Relaxed surfaces of Ga7N6 (R3m)

Miller indices refer to the conventional cell with roughly a = 3.2 Å, c = 159.1 Å. A slab's termination, or an adsorbate's site, needn't be the most stable one. Unless it was free, the lattice is the bulk crystal's, which may come from another functional.

A (0001) slab (21 Ga and 18 N atoms), relaxed in r2SCAN with the first 34 atoms held:
39
Lattice="3.1861 0 0 -1.5931 2.7593 0 0 0 64.9848" pbc="T T F"
N 1.593 0.92 11.518
Ga 0 0 12.16
N 0 0 14.11
Ga 1.593 0.92 14.752
N 1.593 0.92 16.702
Ga 0 0 17.344
N 0 0 19.294
Ga 1.593 0.92 19.935
N 1.593 0.92 21.885
Ga 0 0 22.527
N 0 0 24.477
Ga 1.593 0.92 25.118
N 1.593 0.92 27.068
Ga 0 0 27.71
N 0 0 29.66
Ga 1.593 0.92 30.301
N 1.593 0.92 32.251
Ga 0 0 32.892
N 0 0 34.843
Ga 1.593 0.92 35.484
N 1.593 0.92 37.434
Ga 0 0 38.075
N 0 0 40.026
Ga 1.593 0.92 40.667
N 1.593 0.92 42.617
Ga 0 0 43.258
N 0 0 45.209
Ga 1.593 0.92 45.85
N 1.593 0.92 47.8
Ga 0 0 48.441
N 0 0 50.392
Ga 1.593 0.92 51.033
N 1.593 0.92 52.984
Ga 0 0 53.651
Ga 0 0 6.943
N 0 0 8.934
Ga 1.593 0.92 9.565
Ga 0 0 56.196
Ga 1.593 0.92 58.318
